Relaxed point defects in Cu2MgSnTe4 (I-4)

Each is one defect in a periodic cell, named by the atoms that it adds and removes. Nearby atoms may have rearranged, and its site needn't be the most stable one. Unless it was free, the lattice is the bulk crystal's, which may come from another functional.

One Te vacancy (Cu12Mg6Sn6Te23, charge -2), loosely relaxed in r2SCAN:
47
Lattice="3.1044 -9.3133 -6.2146 3.1044 9.3133 -6.2146 9.3133 -3.1044 6.2146" pbc="T T T"
Cu 6.231 -3.229 -9.246
Cu 5.946 3.414 -8.966
Te 7.755 -1.605 -7.929
Te 4.593 1.671 -7.81
Te 4.775 -4.623 -7.624
Cu 9.345 -2.995 -6.378
Cu 3.195 -3.128 -6.202
Sn 6.21 0.009 -6.194
Cu 9.34 3.071 -6.05
Sn 6.042 -6.554 -5.781
Te 7.995 -4.603 -4.862
Te 10.702 -1.508 -4.722
Te 4.496 4.671 -4.691
Te 4.509 -1.568 -4.599
Te 7.92 1.558 -4.577
Te 14.05 -4.804 -4.522
Mg 6.198 -9.178 -3.255
Cu 9.285 -6.104 -3.21
Mg 6.345 -3.18 -3.2
Mg 12.302 -3.111 -3.17
Cu 9.322 -0.041 -3.113
Cu 3.175 0.088 -3.107
Mg 6.135 3.136 -3.086
Te 7.527 -7.341 -1.77
Te 4.913 -5.018 -1.677
Te 7.798 4.869 -1.65
Te 10.892 -4.89 -1.555
Te 7.764 -1.402 -1.56
Te 10.854 1.399 -1.605
Te 11.021 -11.076 -1.528
Te 1.544 -1.212 -1.542
Te 4.679 1.433 -1.504
Sn 9.3 -9.165 -0.189
Sn 3.204 -3.14 -0.172
Cu 12.006 5.692 -0.213
Sn 9.353 -3.12 0.003
Cu 6.202 -0.02 0.006
Cu 12.413 0.032 -0.032
Sn 9.222 3.062 -0.008
Te 11.088 -1.518 1.549
Te 11.085 -7.696 1.635
Te 7.621 -4.656 1.604
Te 4.829 -1.519 1.619
Te 7.566 1.498 1.632
Cu 6.3 -3.034 3.123
Mg 9.389 -6.137 3.172
Mg 9.414 0.015 3.174

One Te vacancy (Cu12Mg6Sn6Te23, charge -1, atomic moments summing to 0.7 μB), relaxed in r2SCAN:
47
Lattice="3.1044 -9.3133 -6.2146 3.1044 9.3133 -6.2146 9.3133 -3.1044 6.2146" pbc="T T T"
Cu 6.218 -3.204 -9.251
Cu 5.908 3.457 -8.947
Te 7.767 -1.632 -7.906
Te 4.592 1.68 -7.804
Te 4.792 -4.615 -7.62
Cu 9.299 -3.062 -6.333
Cu 3.217 -3.106 -6.229
Sn 6.216 0.012 -6.205
Cu 9.335 3.086 -6.181
Sn 6.027 -6.575 -5.791
Te 7.955 -4.652 -4.783
Te 10.64 -1.565 -4.677
Te 4.459 4.632 -4.655
Te 14.102 -4.759 -4.578
Te 4.518 -1.556 -4.615
Te 7.936 1.58 -4.633
Mg 6.25 -9.204 -3.179
Cu 9.337 -6.121 -3.191
Mg 6.322 -3.138 -3.178
Mg 12.344 -3.125 -3.168
Cu 9.305 -0.001 -3.125
Cu 3.201 0.081 -3.106
Mg 6.168 3.106 -3.085
Te 7.705 -7.45 -1.677
Te 10.947 -11.037 -1.6
Te 10.912 -4.871 -1.555
Te 4.776 -4.845 -1.582
Te 7.771 -1.376 -1.567
Te 1.582 -1.288 -1.597
Te 10.865 1.391 -1.612
Te 7.779 4.87 -1.64
Te 4.675 1.438 -1.505
Cu 12.034 5.742 -0.31
Sn 9.293 -9.274 -0.051
Sn 3.114 -3.107 -0.027
Sn 9.358 -3.101 -0.009
Cu 6.219 0.008 -0.013
Cu 12.39 0.007 -0.022
Sn 9.254 3.08 -0.029
Te 11.105 -7.714 1.578
Te 7.608 -4.655 1.56
Te 4.839 -1.504 1.579
Te 11.078 -1.533 1.584
Te 7.595 1.52 1.603
Mg 9.362 -6.174 3.109
Cu 6.259 -3.066 3.079
Mg 9.42 0.063 3.164

One Mg vacancy (Cu12Mg5Sn6Te24, charge -2), relaxed in r2SCAN:
47
Lattice="3.1044 -9.3133 -6.2146 3.1044 9.3133 -6.2146 9.3133 -3.1044 6.2146" pbc="T T T"
Cu 6.26 -3.197 -9.394
Mg 9.31 -0.03 -9.332
Cu 6.208 3.107 -9.292
Te 4.656 -4.499 -7.784
Te 7.754 -1.757 -7.801
Te 4.661 1.724 -7.744
Sn 6.251 -6.288 -6.277
Cu 9.381 -3.174 -6.298
Cu 3.115 -3.095 -6.217
Sn 6.319 0.047 -6.159
Sn 12.403 0.003 -6.215
Cu 9.234 3.027 -6.143
Cu 3.174 3.192 -6.117
Sn 6.119 6.172 -6.147
Te 7.916 -4.66 -4.664
Te 10.684 -1.582 -4.663
Te 4.492 -1.529 -4.654
Te 4.475 -7.761 -4.637
Te 14.171 -4.684 -4.633
Te 7.807 1.658 -4.484
Te 4.665 4.527 -4.484
Cu 9.314 0.059 -3.182
Cu 9.302 -6.216 -3.13
Mg 6.193 -3.106 -3.112
Mg 12.453 -3.102 -3.104
Mg 12.396 3.111 -3.09
Cu 9.223 6.182 -3.056
Cu 3.186 0.054 -3.03
Te 4.78 1.551 -1.719
Te 7.638 4.673 -1.725
Te 10.837 -11.049 -1.588
Te 7.721 -7.572 -1.566
Te 10.855 -4.831 -1.581
Te 1.564 -1.356 -1.59
Te 7.768 -1.353 -1.601
Te 4.643 -4.81 -1.541
Te 10.883 1.369 -1.53
Cu 6.131 0.06 -0.095
Sn 9.267 3.19 -0.072
Sn 9.295 -3.089 0.018
Te 4.83 -1.532 1.526
Te 7.585 1.555 1.532
Te 11.044 -7.752 1.583
Te 7.545 -4.661 1.581
Te 11.066 -1.556 1.594
Mg 9.305 0.01 3.088
Cu 9.311 -3.107 6.209

One Mg vacancy (Cu12Mg5Sn6Te24, charge -1, atomic moments summing to 0.7 μB), relaxed in r2SCAN:
47
Lattice="3.1044 -9.3133 -6.2146 3.1044 9.3133 -6.2146 9.3133 -3.1044 6.2146" pbc="T T T"
Cu 6.251 -3.18 -9.372
Mg 9.31 -0.023 -9.335
Cu 6.215 3.111 -9.299
Te 4.657 -4.504 -7.783
Te 7.759 -1.754 -7.793
Te 4.668 1.722 -7.761
Sn 6.257 -6.292 -6.273
Cu 9.373 -3.178 -6.293
Cu 3.119 -3.094 -6.214
Cu 9.25 3.044 -6.153
Sn 6.131 6.182 -6.156
Sn 6.293 0.041 -6.149
Cu 3.165 3.163 -6.143
Te 7.916 -4.663 -4.662
Te 10.668 -1.584 -4.67
Te 4.475 -7.759 -4.641
Te 14.182 -4.678 -4.642
Te 4.484 -1.534 -4.648
Te 7.85 1.658 -4.505
Te 4.609 4.529 -4.517
Cu 9.316 0.041 -3.152
Cu 9.304 -6.212 -3.128
Mg 6.19 -3.113 -3.108
Mg 12.446 -3.113 -3.097
Mg 12.406 3.118 -3.096
Cu 9.222 6.185 -3.051
Cu 3.198 0.059 -3.02
Te 4.791 1.559 -1.727
Te 7.64 4.678 -1.726
Te 10.835 -11.052 -1.583
Te 7.722 -7.566 -1.569
Te 10.854 -4.839 -1.581
Te 1.569 -1.354 -1.587
Te 7.755 -1.359 -1.591
Te 4.641 -4.821 -1.538
Te 10.877 1.376 -1.537
Cu 6.128 0.068 -0.088
Sn 9.257 3.184 -0.052
Sn 9.303 -9.299 -0.005
Sn 9.305 -3.092 0.015
Te 4.831 -1.536 1.533
Te 7.576 1.552 1.537
Te 11.048 -7.753 1.583
Te 7.548 -4.649 1.584
Te 11.07 -1.563 1.595
Mg 9.302 0.004 3.089
Cu 9.317 -3.101 6.204

One Sn vacancy (Cu12Mg6Sn5Te24, charge -4), relaxed in r2SCAN:
47
Lattice="3.1044 -9.3133 -6.2146 3.1044 9.3133 -6.2146 9.3133 -3.1044 6.2146" pbc="T T T"
Cu 6.185 -0.018 -12.378
Cu 6.348 -3.085 -9.267
Cu 6.106 3.129 -9.302
Mg 9.204 -0.145 -9.215
Te 4.675 -4.478 -7.807
Te 4.778 1.663 -7.7
Te 7.629 -1.618 -7.643
Cu 9.215 -3.051 -6.286
Cu 3.209 3.033 -6.253
Sn 6.206 -6.241 -6.211
Cu 3.183 -2.974 -6.218
Sn 12.374 0.008 -6.154
Cu 9.243 2.987 -6.177
Sn 6.207 6.15 -6.209
Te 4.58 -1.43 -4.755
Te 7.831 1.4 -4.76
Te 4.454 -7.759 -4.59
Te 14.156 -4.677 -4.554
Te 7.91 -4.638 -4.628
Te 10.646 -1.607 -4.632
Te 4.506 4.597 -4.614
Mg 6.079 -3.014 -3.199
Cu 3.122 -0.102 -3.153
Cu 9.312 0.093 -3.165
Mg 6.361 3 -3.209
Cu 9.317 -6.192 -3.114
Mg 12.438 3.064 -3.121
Cu 9.288 6.183 -3.119
Mg 12.504 -2.939 -3.019
Te 10.851 -11.049 -1.563
Te 7.744 -7.607 -1.618
Te 4.681 -4.85 -1.588
Te 10.874 -4.779 -1.603
Te 7.769 -1.36 -1.63
Te 4.658 1.36 -1.626
Te 7.691 4.849 -1.562
Te 1.528 -1.386 -1.543
Te 10.921 1.329 -1.544
Sn 9.364 3.148 -0.055
Sn 9.286 -3.092 0.022
Cu 6.221 -0.001 -0.043
Te 11.104 -7.678 1.481
Te 7.606 1.567 1.538
Te 7.542 -4.735 1.563
Te 4.824 -1.53 1.554
Te 11.062 -1.542 1.597
Mg 9.316 -0.001 3.11

One Sn vacancy (Cu12Mg6Sn5Te24, charge -2, atomic moments summing to 1.4 μB), relaxed in r2SCAN:
47
Lattice="3.1044 -9.3133 -6.2146 3.1044 9.3133 -6.2146 9.3133 -3.1044 6.2146" pbc="T T T"
Cu 6.198 -0.016 -12.399
Cu 6.311 -3.093 -9.256
Cu 6.113 3.108 -9.319
Mg 9.227 -0.103 -9.243
Te 4.661 -4.475 -7.789
Te 7.686 -1.674 -7.667
Te 4.769 1.722 -7.68
Sn 6.218 -6.22 -6.203
Cu 9.253 -3.089 -6.245
Cu 3.191 -2.966 -6.199
Sn 12.405 0.019 -6.182
Cu 9.258 3.033 -6.192
Cu 3.162 3.063 -6.217
Sn 6.209 6.169 -6.217
Te 4.621 -1.376 -4.796
Te 7.88 1.423 -4.762
Te 4.461 -7.761 -4.612
Te 14.166 -4.675 -4.584
Te 7.922 -4.639 -4.6
Te 10.683 -1.592 -4.64
Te 4.496 4.613 -4.606
Mg 6.068 -3.005 -3.214
Cu 3.136 -0.112 -3.166
Cu 9.301 0.046 -3.164
Mg 6.298 2.964 -3.188
Cu 9.333 -6.197 -3.1
Mg 12.436 3.062 -3.127
Cu 9.273 6.191 -3.106
Mg 12.523 -2.967 -3.016
Te 10.844 -11.056 -1.565
Te 7.758 -7.595 -1.602
Te 4.67 -4.84 -1.599
Te 10.884 -4.78 -1.593
Te 1.532 -1.393 -1.564
Te 7.741 -1.372 -1.622
Te 4.626 1.339 -1.605
Te 10.889 1.318 -1.573
Te 7.681 4.828 -1.585
Sn 9.273 -3.102 -0.006
Cu 6.21 -0.002 -0.027
Sn 9.339 3.139 -0.026
Te 11.109 -7.686 1.498
Te 7.595 1.559 1.547
Te 7.532 -4.713 1.577
Te 11.038 -1.571 1.589
Te 4.822 -1.538 1.561
Mg 9.309 -0.005 3.117

One Sn vacancy (Cu12Mg6Sn5Te24, charge -1, atomic moments summing to 0.7 μB), relaxed in r2SCAN:
47
Lattice="3.1044 -9.3133 -6.2146 3.1044 9.3133 -6.2146 9.3133 -3.1044 6.2146" pbc="T T T"
Cu 6.2 -0.016 -12.403
Cu 6.296 -3.098 -9.262
Cu 6.143 3.096 -9.304
Mg 9.24 -0.086 -9.242
Te 4.65 -4.489 -7.796
Te 7.701 -1.719 -7.695
Te 4.77 1.752 -7.66
Sn 6.215 -6.216 -6.199
Cu 9.257 -3.1 -6.229
Cu 3.187 -2.973 -6.203
Cu 9.27 3.043 -6.192
Cu 3.128 3.067 -6.209
Sn 6.203 6.174 -6.207
Te 4.625 -1.359 -4.84
Te 7.891 1.44 -4.757
Te 4.466 -7.768 -4.618
Te 14.162 -4.673 -4.591
Te 7.915 -4.638 -4.598
Te 10.685 -1.578 -4.65
Te 4.478 4.602 -4.604
Mg 6.061 -2.989 -3.218
Cu 3.156 -0.117 -3.166
Cu 9.299 0.04 -3.158
Mg 6.293 2.967 -3.166
Cu 9.335 -6.195 -3.104
Cu 9.271 6.192 -3.11
Mg 12.524 -2.953 -3.014
Te 10.842 -11.07 -1.569
Te 7.765 -7.583 -1.595
Te 4.678 -4.828 -1.588
Te 10.884 -4.775 -1.602
Te 1.537 -1.394 -1.569
Te 7.736 -1.369 -1.619
Te 4.622 1.342 -1.597
Te 10.875 1.324 -1.575
Te 7.688 4.839 -1.58
Sn 9.309 -9.295 0.015
Sn 9.267 -3.108 -0.017
Cu 6.209 -0.002 -0.024
Sn 9.324 3.137 -0.01
Te 11.125 -7.712 1.515
Te 7.585 1.554 1.55
Te 7.537 -4.708 1.584
Te 11.036 -1.589 1.581
Te 4.821 -1.539 1.564
Mg 9.339 -6.254 3.085
Mg 9.301 -0.021 3.11

One interstitial Te atom (Cu12Mg6Sn6Te25, charge -2), loosely relaxed in r2SCAN:
49
Lattice="3.1044 -9.3133 -6.2146 3.1044 9.3133 -6.2146 9.3133 -3.1044 6.2146" pbc="T T T"
Cu 6.238 3.088 -9.289
Cu 6.456 -3.048 -9.149
Te 4.795 -4.466 -7.725
Te 4.653 1.748 -7.748
Te 8.015 -1.739 -7.638
Sn 6.274 -0.002 -6.272
Cu 3.167 -3.114 -6.214
Sn 12.502 -0.052 -6.169
Sn 6.163 6.2 -6.154
Sn 6.303 -6.175 -6.122
Cu 9.47 -3.197 -6.109
Cu 9.16 3.122 -5.98
Te 4.521 -1.526 -4.661
Te 4.328 4.646 -4.706
Te 4.587 -7.755 -4.581
Te 10.859 -1.694 -4.603
Te 12.389 -6.255 -4.478
Te 8.024 -4.635 -4.537
Te 14.624 -4.416 -4.457
Te 7.863 1.474 -4.491
Te 10.029 -8.211 -4.135
Cu 9.457 -0.112 -3.183
Cu 3.111 0.036 -3.171
Mg 6.122 3.263 -3.188
Mg 6.369 -9.327 -3.081
Mg 12.587 -3.245 -3.083
Mg 6.178 -3.129 -3.091
Cu 9.066 -6.192 -2.804
Te 7.699 4.979 -1.755
Te 10.996 1.301 -1.7
Te 10.983 -11.044 -1.562
Te 1.612 -1.389 -1.648
Te 7.846 -1.443 -1.636
Te 4.629 1.459 -1.646
Te 4.653 -4.852 -1.512
Te 10.859 -4.841 -1.513
Te 7.608 -7.606 -1.261
Sn 8.379 2.235 -0.815
Cu 6.438 0.232 -0.267
Cu 0.194 0.086 -0.081
Cu 12.361 -0.065 -0.028
Sn 9.306 -3.136 0.072
Te 4.899 -1.437 1.384
Te 11.117 -7.756 1.583
Te 10.988 -1.494 1.6
Te 7.543 -4.624 1.66
Mg 9.331 -6.219 3.086
Cu 6.215 -2.915 3.065
Mg 9.305 0.189 3.089

One interstitial Te atom (Cu12Mg6Sn6Te25, charge -1, atomic moments summing to 0.7 μB), loosely relaxed in r2SCAN:
49
Lattice="3.1044 -9.3133 -6.2146 3.1044 9.3133 -6.2146 9.3133 -3.1044 6.2146" pbc="T T T"
Te 5.33 -1.289 -10.659
Cu 6.234 3.078 -9.281
Cu 6.439 -3.076 -9.146
Te 4.776 -4.475 -7.704
Te 7.983 -1.728 -7.652
Te 4.664 1.737 -7.734
Cu 3.153 -3.115 -6.194
Sn 6.271 -0.007 -6.237
Sn 6.154 6.198 -6.177
Sn 6.305 -6.18 -6.124
Cu 9.463 -3.191 -6.142
Sn 12.505 -0.059 -6.15
Cu 9.199 3.128 -6.024
Te 4.511 -1.53 -4.651
Te 4.313 4.657 -4.731
Te 4.587 -7.752 -4.581
Te 8.022 -4.624 -4.555
Te 10.853 -1.701 -4.609
Te 7.902 1.49 -4.517
Te 12.464 -6.231 -4.446
Te 10.046 -8.188 -4.146
Cu 9.446 -0.116 -3.191
Cu 3.113 0.041 -3.17
Mg 6.117 3.257 -3.232
Mg 6.356 -9.33 -3.092
Mg 12.585 -3.234 -3.07
Mg 6.17 -3.136 -3.091
Cu 9.089 -6.178 -2.826
Te 1.609 -1.381 -1.656
Te 10.932 1.32 -1.691
Te 4.638 1.466 -1.659
Te 7.709 4.924 -1.742
Te 7.843 -1.443 -1.644
Te 10.962 -11.062 -1.548
Te 4.648 -4.857 -1.515
Te 10.862 -4.84 -1.501
Te 7.639 -7.623 -1.292
Sn 8.403 2.268 -0.721
Cu 6.451 0.248 -0.269
Cu 12.321 -0.065 -0.052
Cu 0.203 0.091 -0.082
Sn 9.312 -3.122 0.066
Te 4.897 -1.463 1.386
Te 11.108 -7.764 1.609
Te 7.553 -4.62 1.643
Te 10.986 -1.489 1.604
Mg 9.317 -6.206 3.086
Cu 6.208 -2.943 3.067
Mg 9.306 0.161 3.12

One interstitial Mg atom (Cu12Mg7Sn6Te24, charge +1, atomic moments summing to 0.7 μB), relaxed in r2SCAN:
49
Lattice="3.1044 -9.3133 -6.2146 3.1044 9.3133 -6.2146 9.3133 -3.1044 6.2146" pbc="T T T"
Cu 6.223 -3.152 -9.298
Mg 9.308 -0.007 -9.307
Te 4.63 -4.549 -7.787
Te 7.713 -1.715 -7.778
Te 4.634 1.763 -7.803
Sn 6.262 -6.248 -6.177
Cu 3.107 -3.078 -6.214
Sn 6.186 0.035 -6.224
Sn 12.366 -0.002 -6.162
Cu 3.142 3.085 -6.199
Cu 3.154 9.27 -6.168
Cu 9.21 -3.044 -6.147
Te 14.135 -4.714 -4.661
Te 4.555 4.675 -4.685
Te 4.47 -7.76 -4.621
Te 8.002 -4.708 -4.601
Te 4.495 -1.56 -4.641
Te 10.668 -1.593 -4.605
Te 7.976 1.536 -4.645
Cu 9.415 -6.278 -3.105
Cu 3.104 -6.183 -3.105
Mg 6.24 -3.125 -3.119
Mg 12.44 -3.127 -3.1
Cu 3.177 0.001 -3.074
Cu 9.337 -0.014 -3.088
Mg 6.204 3.042 -3.148
Te 7.42 5.117 -1.817
Te 7.777 -7.582 -1.585
Te 4.67 -4.835 -1.571
Te 10.876 -4.83 -1.557
Te 7.773 -1.369 -1.584
Te 1.545 -1.344 -1.6
Te 10.898 1.367 -1.558
Te 4.723 1.357 -1.537
Te 10.729 -11.208 -1.432
Sn 9.094 3.353 -0.31
Sn 3.175 -3.011 -0.054
Cu 6.228 -6.209 -0.007
Sn 9.299 -3.099 0
Cu 6.351 0.053 0.021
Te 4.873 -1.437 1.524
Mg 10.89 1.566 1.498
Te 11.067 -7.758 1.553
Te 7.574 -4.66 1.592
Te 11.051 -1.53 1.648
Te 7.798 1.512 1.631
Cu 6.147 -3.074 3.009
Mg 9.344 -6.226 3.099
Mg 9.19 -0.238 3.36

One interstitial Sn atom (Cu12Mg6Sn7Te24, charge +2), relaxed in r2SCAN:
49
Lattice="3.1044 -9.3133 -6.2146 3.1044 9.3133 -6.2146 9.3133 -3.1044 6.2146" pbc="T T T"
Cu 6.255 -3.081 -9.279
Te 7.747 -1.679 -7.763
Te 4.673 1.745 -7.818
Te 4.654 -4.513 -7.67
Cu 3.15 3.083 -6.255
Cu 3.157 -9.286 -6.202
Cu 9.257 -3.063 -6.204
Sn 6.178 0.025 -6.186
Sn 12.379 0.023 -6.174
Sn 6.276 -6.251 -6.144
Te 14.135 -4.597 -4.681
Te 7.975 1.541 -4.659
Te 4.689 4.715 -4.68
Te 4.472 -7.749 -4.613
Te 8.007 -4.678 -4.622
Te 4.489 -1.578 -4.633
Te 10.669 -1.576 -4.627
Mg 6.208 -9.288 -3.09
Cu 9.353 -6.252 -3.102
Cu 3.125 -6.183 -3.098
Mg 6.238 -3.136 -3.141
Mg 12.394 -3.094 -3.071
Cu 3.15 -0.062 -3.082
Cu 9.28 -0.052 -3.127
Mg 6.24 2.999 -3.094
Te 10.791 1.416 -1.652
Te 7.598 4.967 -1.694
Te 7.764 -7.564 -1.57
Te 4.683 -4.836 -1.586
Te 10.866 -4.85 -1.573
Te 7.725 -1.378 -1.59
Te 1.52 -1.344 -1.593
Te 4.654 1.347 -1.572
Te 10.765 -11.134 -1.484
Sn 3.23 -2.969 -0.109
Sn 9.134 3.261 -0.143
Cu 6.218 -6.201 -0.008
Cu 12.381 -6.167 0.037
Sn 9.255 -3.137 -0.045
Cu 6.22 0.014 -0.011
Te 11.067 -7.773 1.578
Te 7.564 -4.665 1.577
Te 11.042 -1.662 1.596
Te 4.872 -1.48 1.587
Te 7.588 1.512 1.572
Sn 11.023 1.503 1.586
Mg 9.346 -6.199 3.061
Cu 6.186 -3.1 3.055
Mg 9.212 -0.156 3.278

One interstitial Sn atom (Cu12Mg6Sn7Te24, charge +1, atomic moments summing to 0.7 μB), relaxed in r2SCAN:
49
Lattice="3.1044 -9.3133 -6.2146 3.1044 9.3133 -6.2146 9.3133 -3.1044 6.2146" pbc="T T T"
Cu 6.244 -3.087 -9.277
Mg 9.324 0.012 -9.293
Te 7.754 -1.697 -7.755
Te 4.66 1.767 -7.802
Te 4.66 -4.522 -7.676
Cu 3.191 -9.286 -6.19
Cu 9.254 -3.068 -6.184
Sn 6.184 0.03 -6.214
Sn 12.39 0 -6.159
Cu 9.312 3.112 -6.205
Sn 6.286 -6.244 -6.143
Te 4.628 4.701 -4.693
Te 4.496 -7.741 -4.6
Te 8.024 -4.689 -4.607
Te 14.193 -4.55 -4.623
Te 4.506 -1.576 -4.639
Te 10.684 -1.61 -4.624
Te 7.961 1.535 -4.648
Cu 9.292 -0.066 -3.152
Cu 9.344 -6.286 -3.074
Cu 3.126 -6.179 -3.094
Mg 6.242 -3.145 -3.138
Mg 12.424 -3.104 -3.059
Cu 3.159 -0.057 -3.095
Mg 6.223 3.036 -3.116
Te 7.521 5.052 -1.785
Te 10.851 1.361 -1.702
Te 10.868 -4.858 -1.574
Te 4.681 -4.828 -1.571
Te 7.744 -1.389 -1.604
Te 1.544 -1.348 -1.589
Te 4.663 1.363 -1.586
Te 10.78 -11.155 -1.462
Te 7.751 -7.581 -1.531
Sn 9.072 3.291 -0.185
Sn 3.219 -2.98 -0.06
Cu 6.238 0.018 -0.055
Cu 12.397 -6.169 0.031
Sn 9.264 -3.144 -0.035
Cu 12.416 -0.02 -0.043
Sn 10.94 1.583 1.52
Te 11.078 -7.765 1.574
Te 7.563 -4.663 1.591
Te 11.035 -1.655 1.599
Te 4.886 -1.434 1.552
Te 7.547 1.413 1.651
Cu 6.187 -3.058 3.029
Mg 9.354 -6.209 3.079
Mg 9.215 -0.171 3.29

Te in place of one Cu atom (Cu11Mg6Sn6Te25, charge +3), loosely relaxed in r2SCAN:
48
Lattice="3.1044 -9.3133 -6.2146 3.1044 9.3133 -6.2146 9.3133 -3.1044 6.2146" pbc="T T T"
Cu 6.253 -3.184 -9.23
Mg 9.367 -0.105 -9.233
Cu 6.186 3.175 -9.247
Te 4.613 -4.484 -7.759
Te 4.672 1.765 -7.763
Te 7.739 -1.749 -7.749
Sn 6.325 -6.13 -6.287
Cu 9.307 -3.113 -6.21
Sn 6.216 0.029 -6.191
Cu 3.1 3.088 -6.204
Cu 9.312 3.068 -6.194
Sn 6.254 6.075 -6.161
Sn 12.3 0.108 -6.121
Te 4.49 -1.578 -4.676
Te 7.974 -4.638 -4.611
Te 10.643 -1.569 -4.638
Te 7.968 1.539 -4.627
Te 4.437 4.622 -4.621
Te 4.646 -7.57 -4.441
Te 13.956 -4.862 -4.385
Cu 3.216 0.055 -3.202
Mg 12.345 3.059 -3.189
Cu 9.325 -6.189 -3.108
Mg 6.226 -3.07 -3.106
Cu 9.338 0.007 -3.093
Mg 6.239 3.101 -3.13
Mg 12.329 -3 -2.992
Te 10.609 -10.807 -1.793
Te 1.817 -1.556 -1.811
Te 7.745 -7.531 -1.606
Te 4.725 -4.864 -1.574
Te 10.853 -4.851 -1.562
Te 7.777 -1.353 -1.582
Te 10.896 1.35 -1.568
Te 4.695 1.361 -1.591
Te 7.743 4.872 -1.587
Sn 9.218 3.022 -0.098
Cu 12.398 -6.199 -0.002
Sn 9.298 -3.104 -0.014
Cu 6.232 -0.012 -0.03
Te 12.339 6.168 -0.008
Te 7.551 -4.651 1.546
Te 4.814 -1.532 1.502
Te 11.064 -7.757 1.571
Te 11.057 -1.577 1.558
Te 7.529 1.551 1.561
Cu 6.139 -3.112 3.016
Mg 9.382 0.064 2.99

Te in place of one Cu atom (Cu11Mg6Sn6Te25, charge +1), loosely relaxed in r2SCAN:
48
Lattice="3.1044 -9.3133 -6.2146 3.1044 9.3133 -6.2146 9.3133 -3.1044 6.2146" pbc="T T T"
Mg 9.323 -0.013 -9.301
Cu 6.215 -3.245 -9.201
Cu 6.085 3.283 -9.232
Te 7.74 -1.733 -7.816
Te 4.627 1.775 -7.782
Te 4.59 -4.531 -7.746
Cu 9.329 -3.054 -6.253
Sn 6.235 0.041 -6.253
Sn 6.295 -6.122 -6.241
Cu 9.341 3.09 -6.178
Sn 6.285 6.133 -6.175
Te 3.763 8.716 -5.817
Te 7.99 -4.58 -4.654
Te 4.515 -1.535 -4.717
Te 10.665 -1.493 -4.689
Te 4.432 4.652 -4.66
Te 7.94 1.567 -4.641
Te 4.623 -7.453 -4.399
Te 13.928 -4.91 -4.395
Cu 3.214 0.113 -3.254
Mg 12.253 3.036 -3.226
Cu 9.291 -6.173 -3.12
Mg 6.198 -3.093 -3.124
Mg 12.34 -2.985 -3.099
Cu 9.294 0.011 -3.119
Mg 6.175 3.099 -3.149
Te 1.877 -1.688 -1.966
Te 7.724 -7.517 -1.592
Te 4.735 -4.882 -1.552
Te 10.859 -4.813 -1.601
Te 7.749 -1.368 -1.597
Te 4.659 1.369 -1.572
Te 10.826 1.361 -1.565
Te 7.709 4.867 -1.639
Te 10.764 -10.993 -1.544
Sn 9.266 -9.25 -0.069
Sn 9.17 3.06 -0.074
Cu 12.391 -6.177 -0.018
Sn 9.299 -3.098 -0.017
Cu 6.221 -0.008 -0.02
Cu 12.374 0 0.002
Te 10.986 -7.717 1.525
Te 7.52 -4.589 1.565
Te 4.827 -1.504 1.552
Te 10.996 -1.517 1.572
Te 7.516 1.537 1.584
Cu 6.167 -3.021 3.11
Mg 9.225 -0.035 3.124

Te in place of one Mg atom (Cu12Mg5Sn6Te25, charge +2), loosely relaxed in r2SCAN:
48
Lattice="3.1044 -9.3133 -6.2146 3.1044 9.3133 -6.2146 9.3133 -3.1044 6.2146" pbc="T T T"
Cu 6.134 -3.046 -9.278
Mg 9.292 0.004 -9.317
Te 4.61 -4.491 -7.806
Te 7.753 -1.746 -7.788
Te 4.661 1.75 -7.794
Sn 6.148 -6.162 -6.168
Cu 9.29 -3.114 -6.206
Sn 6.189 -0.019 -6.229
Te 14.162 -4.636 -4.679
Te 4.479 -1.577 -4.65
Te 10.711 -1.602 -4.667
Te 8.186 1.414 -4.744
Te 4.29 4.796 -4.719
Te 4.45 -7.769 -4.634
Te 7.957 -4.67 -4.63
Cu 3.077 -0.034 -3.166
Cu 3.115 -6.205 -3.101
Cu 9.314 -6.215 -3.097
Mg 6.212 -3.12 -3.108
Mg 12.432 -3.131 -3.088
Cu 9.379 -0.091 -3.073
Te 6.207 3.05 -3.121
Te 10.855 -11.051 -1.553
Te 7.755 -7.587 -1.581
Te 10.87 -4.859 -1.578
Te 4.65 -4.846 -1.563
Te 7.758 -1.386 -1.576
Te 1.54 -1.338 -1.574
Te 10.888 1.379 -1.601
Te 4.519 1.22 -1.467
Te 7.873 4.991 -1.488
Cu 12.419 -12.394 -0.008
Sn 9.321 -9.292 0.011
Cu 6.246 -6.181 -0.029
Cu 12.411 -6.216 -0.002
Sn 3.122 -3.066 -0.031
Sn 9.333 -3.111 -0.02
Cu 6.218 -0.029 0.012
Cu 12.411 0.005 -0.023
Sn 9.331 3.054 0.033
Te 11.065 -7.763 1.585
Te 7.606 -4.651 1.559
Te 4.831 -1.541 1.586
Te 11.044 -1.543 1.558
Te 7.547 1.537 1.577
Mg 9.341 -6.192 3.084
Cu 6.256 -3.079 3.066
Mg 9.288 -0.031 3.086
